Relaxed crystal structures

SrMnSb2 (Pnma), relaxed in r2SCAN+rVV10:
{"group": "Pnma", "cell": {"a": 23.053, "b": 4.392, "c": 4.421}, "sites": [["Sr", "4c", 0.1135, 0.25, 0.7304], ["Mn", "4c", 0.2503, 0.25, 0.2304], ["Sb", "4c", 0.0011, 0.25, 0.2229], ["Sb", "4c", 0.3217, 0.25, 0.7304]]}

BaMnSbAs (Imm2), relaxed in r2SCAN+rVV10:
{"group": "Imm2", "cell": {"a": 4.32, "b": 23.553, "c": 4.341}, "sites": [["Ba", "4d", 0, 0.1188, 0], ["Mn", "4d", 0, 0.2501, 0.5008], ["As", "4d", 0, 0.3103, 0.0008], ["Sb", "2a", 0, 0, 0.5069], ["Sb", "2b", 0, 0.5, 0.457]]}

SrMnSbAs (Imm2), relaxed in r2SCAN+rVV10:
{"group": "Imm2", "cell": {"a": 4.261, "b": 22.231, "c": 4.277}, "sites": [["Sr", "4d", 0, 0.1184, 0], ["Mn", "4d", 0, 0.2501, 0.5001], ["As", "4d", 0, 0.3152, 0.0001], ["Sb", "2a", 0, 0, 0.5023], ["Sb", "2b", 0, 0.5, 0.4615]]}

Ba2Mn2SbAs3 (Imm2), relaxed in r2SCAN+rVV10:
{"group": "Imm2", "cell": {"a": 4.167, "b": 23.56, "c": 4.297}, "sites": [["Ba", "4d", 0, 0.1152, 0], ["Mn", "4d", 0, 0.2509, 0.501], ["As", "4d", 0, 0.3118, 0.0011], ["Sb", "2a", 0, 0, 0.515], ["As", "2b", 0, 0.5, 0.4341]]}

Sr2Mn2SbAs3 (Imm2), relaxed in r2SCAN+rVV10:
{"group": "Imm2", "cell": {"a": 4.102, "b": 22.259, "c": 4.217}, "sites": [["Sr", "4d", 0, 0.1145, 0], ["Mn", "4d", 0, 0.251, 0.4996], ["As", "4d", 0, 0.317, -0.0004], ["Sb", "2a", 0, 0, 0.5099], ["As", "2b", 0, 0.5, 0.443]]}

Ca2Mn2SbAs3 (Imm2), relaxed in r2SCAN+rVV10:
{"group": "Imm2", "cell": {"a": 4.025, "b": 21.142, "c": 4.13}, "sites": [["Ca", "4d", 0, 0.1142, 0], ["Mn", "4d", 0, 0.2511, 0.4987], ["As", "4d", 0, 0.3222, -0.0014], ["Sb", "2a", 0, 0, 0.507], ["As", "2b", 0, 0.5, 0.4543]]}

Ca2Mn2SbAs3 (Pmn21), relaxed in r2SCAN+rVV10:
{"group": "Pmn2_1", "cell": {"a": 4.063, "b": 21.143, "c": 4.091}, "sites": [["Ca", "2a", 0, 0.8646, 0.73], ["Ca", "2a", 0, 0.3644, 0.7723], ["Mn", "2a", 0, 0.0003, 0.2313], ["Mn", "2a", 0, 0.5002, 0.2713], ["As", "2a", 0, 0.0723, 0.7313], ["As", "2a", 0, 0.5722, 0.7713], ["Sb", "2a", 0, 0.7511, 0.2203], ["As", "2a", 0, 0.2518, 0.2747]]}

Sr2Mn2SbAs3 (Pmn21), relaxed in r2SCAN+rVV10:
{"group": "Pmn2_1", "cell": {"a": 4.137, "b": 22.273, "c": 4.191}, "sites": [["Sr", "2a", 0, 0.865, 0.73], ["Sr", "2a", 0, 0.3649, 0.7912], ["Mn", "2a", 0, 0.0005, 0.2302], ["Mn", "2a", 0, 0.5004, 0.2914], ["As", "2a", 0, 0.0669, 0.7302], ["As", "2a", 0, 0.5669, 0.7914], ["Sb", "2a", 0, 0.7513, 0.2169], ["As", "2a", 0, 0.2523, 0.2926]]}

KMnSbCl6 (P312), relaxed in r2SCAN:
{"group": "P312", "cell": {"a": 6.765, "c": 6.799}, "sites": [["K", "1a", 0, 0, 0], ["Mn", "1d", "1/3", "2/3", 0.5], ["Sb", "1f", "2/3", "1/3", 0.5], ["Cl", "6l", 0.3611, 0.3754, 0.2833]]}
